Relaxed surfaces of Hf6Zr3N (R-3m)

Miller indices refer to the conventional cell with roughly a = 9.7 Å, c = 15.3 Å. A slab's termination, or an adsorbate's site, needn't be the most stable one. Unless it was free, the lattice is the bulk crystal's, which may come from another functional.

A (11-26) slab (60 Hf, 10 N and 30 Zr atoms), relaxed in r2SCAN+rVV10:
100
Lattice="12.2659 0 0 4.6587 14.9016 0 0 0 27.7216" pbc="T T F"
Hf 10.204 10.401 7.723
Zr 12.808 8.727 8.397
Hf 5.741 10.333 8.448
Hf 10.101 13.404 8.387
Hf 12.631 11.671 8.953
Hf 5.521 1.731 9.15
Zr 3.112 7.016 9.076
Zr 8.32 8.318 9.061
Hf 5.977 13.261 9.142
N 4.413 11.714 9.296
N 10.48 11.584 9.455
Zr 1.325 1.578 9.767
Hf 5.686 5.11 9.762
Hf 10.985 6.649 9.781
Hf 15.293 10.007 9.779
Hf 8.293 11.372 9.795
Zr 12.598 14.838 9.753
Zr 8 3.06 10.429
Hf 15.372 13.039 10.409
Hf 13.496 4.839 10.513
Hf 5.618 8.089 10.518
Hf 10.83 9.697 10.539
Zr 8.343 14.684 10.557
Zr 10.673 1.254 11.183
Zr 3.73 2.918 11.179
Hf 13.423 7.886 11.241
Hf 10.872 12.803 11.223
Hf 8.104 6.258 11.261
Hf 5.544 11.268 11.312
N 12.067 6.133 11.551
N 5.908 6.157 11.618
Hf 3.724 6.053 11.914
Zr 13.454 11.091 11.942
Hf 6.251 1.063 12.03
Hf 10.718 4.397 11.957
Hf 5.565 14.371 11.979
Zr 8.061 9.331 12.061
Hf 6.251 4.225 12.644
Hf 0.984 2.533 12.669
Hf 10.682 7.461 12.723
Hf 13.421 14.201 12.671
Zr 3.712 9.175 12.777
Zr 8.118 12.449 12.794
Hf 8.756 2.357 13.369
Hf 13.202 5.653 13.413
Hf 6.187 7.28 13.471
Zr 10.659 10.649 13.524
Zr 15.871 12.339 13.497
Hf 3.409 0.675 13.554
N 1.238 0.632 13.861
N 7.371 0.632 13.861
Hf 11.333 0.59 14.168
Zr 3.531 3.827 14.225
Zr 8.742 5.517 14.197
Hf 13.214 8.886 14.251
Hf 6.2 10.513 14.308
Hf 10.645 13.809 14.353
Zr 11.283 3.717 14.927
Zr 3.423 6.991 14.945
Hf 8.72 8.705 14.999
Hf 5.98 1.965 15.051
Hf 13.15 11.941 15.077
Hf 6.152 13.633 15.053
Hf 8.491 0.201 15.692
Hf 1.571 1.795 15.743
Zr 11.34 6.835 15.66
Zr 5.947 5.075 15.78
Hf 3.412 10.113 15.808
Hf 8.684 11.769 15.765
N 13.494 10.01 16.104
N 7.334 10.033 16.171
Hf 1.592 4.898 16.41
Zr 4.07 0.011 16.539
Hf 8.53 3.363 16.498
Hf 5.978 8.28 16.48
Hf 11.297 9.908 16.461
Zr 15.672 13.248 16.543
Zr 11.059 1.482 17.165
Hf 8.571 6.469 17.182
Hf 13.784 8.077 17.203
Hf 5.906 11.327 17.209
Hf 4.03 3.127 17.312
Zr 11.401 13.106 17.292
Hf 11.108 4.794 17.926
Hf 4.109 6.159 17.942
Hf 8.416 9.518 17.941
Zr 6.803 1.328 17.969
Hf 13.715 11.056 17.959
Zr 5.811 14.588 17.955
N 8.922 4.582 18.267
N 2.723 4.452 18.426
Hf 1.158 2.905 18.58
Zr 4.024 9.15 18.646
Hf 13.881 14.435 18.572
Zr 11.082 7.848 18.661
Hf 6.77 4.495 18.769
Hf 9.3 2.762 19.334
Hf 13.66 5.833 19.274
Zr 6.593 7.439 19.324
Hf 9.197 5.765 19.999
